Relaxed surfaces of Ti6Ga2N (P4/mmm)

Miller indices refer to the conventional cell with roughly a = 4.1 Å, c = 8.0 Å. A slab's termination, or an adsorbate's site, needn't be the most stable one. Unless it was free, the lattice is the bulk crystal's, which may come from another functional.

A (001) slab (4 Ga, 2 N and 12 Ti atoms), relaxed in r2SCAN with the first 9 atoms held:
18
Lattice="4.0978 0 0 0 4.0978 0 0 0 28.7117" pbc="T T F"
N 0 0 11.326
Ti 2.049 0 11.326
Ti 0 2.049 11.326
Ga 2.049 2.049 13.337
Ti 0 0 13.41
Ti 2.049 0 15.301
Ti 0 2.049 15.301
Ti 0 0 17.192
Ga 2.049 2.049 17.265
Ti 2.049 0 7.392
Ti 0 2.049 7.393
Ti 0 0 9.228
Ga 2.049 2.049 9.273
Ti 2.049 0 19.246
Ti 0 2.049 19.246
N 0 0 19.27
Ga 2.049 2.049 21.219
Ti 0 0 21.292

A (001) slab (4 Ga, 2 N and 12 Ti atoms), relaxed in r2SCAN with the first 9 atoms held:
18
Lattice="4.0978 0 0 0 4.0978 0 0 0 28.591" pbc="T T F"
Ti 0 0 11.205
Ga 2.049 2.049 11.278
N 0 0 13.29
Ti 2.049 0 13.29
Ti 0 2.049 13.29
Ga 2.049 2.049 15.301
Ti 0 0 15.375
Ti 2.049 0 17.265
Ti 0 2.049 17.265
Ti 0 0 7.395
Ga 2.049 2.049 7.435
Ti 2.049 0 9.276
Ti 0 2.049 9.278
Ti 0 0 19.169
Ga 2.049 2.049 19.271
Ti 2.049 0 21.127
Ti 0 2.049 21.128
N 0 0 21.413

A (100) slab (12 Ga, 6 N and 36 Ti atoms), relaxed in r2SCAN with the first 18 atoms held:
54
Lattice="4.0978 0 0 0 15.9025 0 0 0 24.9444" pbc="T T F"
N 0 0 11.448
Ti 2.049 0 11.448
Ti 0 2.085 11.448
Ti 2.049 3.976 11.448
Ti 0 5.866 11.448
N 0 7.951 11.448
Ti 2.049 7.951 11.448
Ti 0 10.036 11.448
Ti 2.049 11.927 11.448
Ti 0 13.818 11.448
Ti 0 0 13.497
Ga 2.049 2.011 13.497
Ti 0 3.976 13.497
Ga 2.049 5.94 13.497
Ti 0 7.951 13.497
Ga 2.049 9.963 13.497
Ti 0 11.927 13.497
Ga 2.049 13.891 13.497
N 0 0 7.173
N 0 7.951 7.173
Ti 2.049 3.976 7.41
Ti 2.049 11.927 7.41
Ti 2.049 0 7.479
Ti 0 1.999 7.461
Ti 0 5.953 7.461
Ti 2.049 7.951 7.479
Ti 0 9.95 7.461
Ti 0 13.904 7.461
Ti 0 0 9.392
Ga 2.049 1.998 9.373
Ti 0 3.976 9.398
Ga 2.049 5.953 9.373
Ti 0 7.951 9.392
Ga 2.049 9.95 9.373
Ti 0 11.927 9.398
Ga 2.049 13.904 9.373
N 0 0 15.538
Ti 2.049 0 15.529
N 0 7.951 15.538
Ti 2.049 7.951 15.529
Ti 0 2.121 15.587
Ti 2.049 3.976 15.565
Ti 0 5.831 15.587
Ti 0 10.072 15.587
Ti 2.049 11.927 15.565
Ti 0 13.782 15.587
Ga 2.049 1.975 17.485
Ga 2.049 5.976 17.485
Ga 2.049 9.926 17.485
Ga 2.049 13.927 17.485
Ti 0 0 17.557
Ti 0 7.951 17.557
Ti 0 3.976 17.652
Ti 0 11.927 17.652

A (201) slab (12 Ga, 6 N and 36 Ti atoms, net moment 0.9 μB), relaxed in r2SCAN with the first 20 atoms held:
54
Lattice="4.0978 0 0 0 16.422 0 0 0 26.6044" pbc="T T F"
Ti 0 3.339 11.318
Ti 2.049 11.55 11.318
Ga 2.049 5.241 11.808
Ti 0 13.381 11.79
Ti 0 7.188 12.31
N 0 15.399 12.31
Ti 2.049 15.399 12.31
Ti 0 0.996 12.83
Ga 2.049 9.136 12.812
Ti 2.049 2.827 13.302
Ti 0 11.038 13.302
Ti 0 4.658 13.774
Ga 2.049 12.94 13.792
N 0 6.677 14.294
Ti 2.049 6.677 14.294
Ti 0 14.888 14.294
Ga 2.049 0.414 14.796
Ti 0 8.696 14.814
Ti 0 2.316 15.286
Ti 2.049 10.527 15.286
Ti 2.049 12.486 7.484
Ga 2.049 6.382 8.057
Ti 0 14.445 8.07
N 0 0.022 8.179
Ti 0 8.269 8.413
Ti 2.049 16.373 8.51
Ti 0 1.884 8.946
Ga 2.049 10.072 8.914
Ti 0 11.857 9.177
Ti 2.049 3.84 9.341
Ti 0 5.69 9.66
Ga 2.049 13.931 9.827
N 0 7.674 10.332
Ti 0 15.949 10.343
Ti 2.049 7.719 10.397
Ga 2.049 1.434 10.807
Ti 0 9.693 10.917
Ti 0 12.344 15.717
Ga 2.049 4.212 15.79
Ti 2.049 14.377 16.208
Ti 0 6.141 16.268
N 0 14.37 16.259
Ga 2.049 8.131 16.83
Ti 0 16.402 16.768
Ti 2.049 1.82 17.3
Ti 0 10.206 17.39
Ti 0 3.664 17.678
Ga 2.049 12.022 17.662
Ti 2.049 5.609 18.118
Ti 0 13.841 18.175
N 0 5.558 18.376
Ti 0 7.529 18.556
Ga 2.049 15.765 18.589
Ti 0 1.016 19.153

A (112) slab (20 Ga, 10 N and 60 Ti atoms, net moment 9.1 μB), relaxed in r2SCAN:
90
Lattice="5.7951 0 0 0 19.678 0 0 0 26.4081" pbc="T T F"
N 5.791 0.021 7.599
Ti 5.781 1.701 8.427
Ti 2.898 6.553 8.443
Ga 2.899 11.423 8.428
Ti 2.897 16.417 8.389
Ti 1.459 18.844 8.449
Ga 2.881 1.614 8.537
Ga 5.792 6.555 8.465
Ga 0.009 16.323 8.539
Ti 4.321 18.845 8.453
Ti 1.53 4.143 8.573
Ti 4.267 4.144 8.577
Ti 1.446 9.027 8.57
Ti 4.345 9.029 8.566
Ti 0.005 11.464 8.647
Ti 1.521 13.902 8.611
Ti 4.233 13.971 8.576
N 2.898 8.152 9.703
N 2.892 17.972 9.67
Ti 1.441 2.371 10.803
Ti 4.342 2.368 10.819
Ga 2.89 4.826 10.834
Ti 5.788 4.752 10.801
Ga 0.006 9.773 10.849
Ti 1.489 12.243 10.836
Ti 4.352 12.221 10.791
Ti 5.785 14.569 10.83
Ga 2.892 14.676 10.84
Ga 0.005 19.608 10.85
Ti 1.444 7.3 10.887
Ti 4.346 7.303 10.892
Ti 1.44 17.138 10.876
Ti 4.352 17.135 10.875
Ti 2.908 9.801 10.98
Ti 2.904 19.608 10.959
N 5.793 6.429 12.044
N 0.003 16.272 12.046
Ti 2.897 3.015 13.14
Ti 1.449 0.653 13.204
Ti 4.346 0.653 13.204
Ga 0.006 3.098 13.159
Ti 1.448 5.584 13.208
Ti 4.339 5.578 13.203
Ga 2.892 8.055 13.247
Ti 1.449 10.492 13.204
Ti 4.346 10.492 13.204
Ti 2.906 12.846 13.153
Ga 0.006 12.929 13.161
Ti 1.45 15.4 13.201
Ti 4.354 15.405 13.205
Ga 2.891 17.886 13.249
Ti 5.787 8.137 13.255
Ti 0 17.969 13.268
N 2.895 4.712 14.362
N 2.9 14.554 14.364
Ti 5.789 1.376 15.449
Ti 5.785 11.183 15.428
Ti 1.457 3.845 15.532
Ti 4.341 3.848 15.533
Ti 1.454 13.684 15.521
Ti 4.346 13.681 15.517
Ga 2.892 1.376 15.559
Ga 0.006 6.308 15.568
Ti 2.908 6.415 15.578
Ti 1.409 8.741 15.572
Ti 4.34 8.763 15.617
Ga 2.892 11.211 15.56
Ga 0.008 16.158 15.574
Ti 2.904 16.232 15.607
Ti 1.457 18.613 15.605
Ti 4.351 18.616 15.589
N 0.006 3.012 16.738
N -0.001 12.832 16.705
Ti 4.46 7.013 17.832
Ti 1.377 7.082 17.797
Ti 2.893 9.52 17.761
Ti 1.451 11.957 17.838
Ti 4.347 11.955 17.842
Ti 1.367 16.841 17.835
Ti 4.426 16.84 17.831
Ga 2.889 4.661 17.869
Ga 2.901 14.429 17.943
Ga 0.016 19.369 17.871
Ti 1.438 2.14 17.96
Ti 4.372 2.139 17.956
Ti 0 4.567 18.019
Ga 5.794 9.561 17.981
Ti 5.794 14.431 17.965
Ti 2.912 19.283 17.981
N 2.902 1.285 18.809
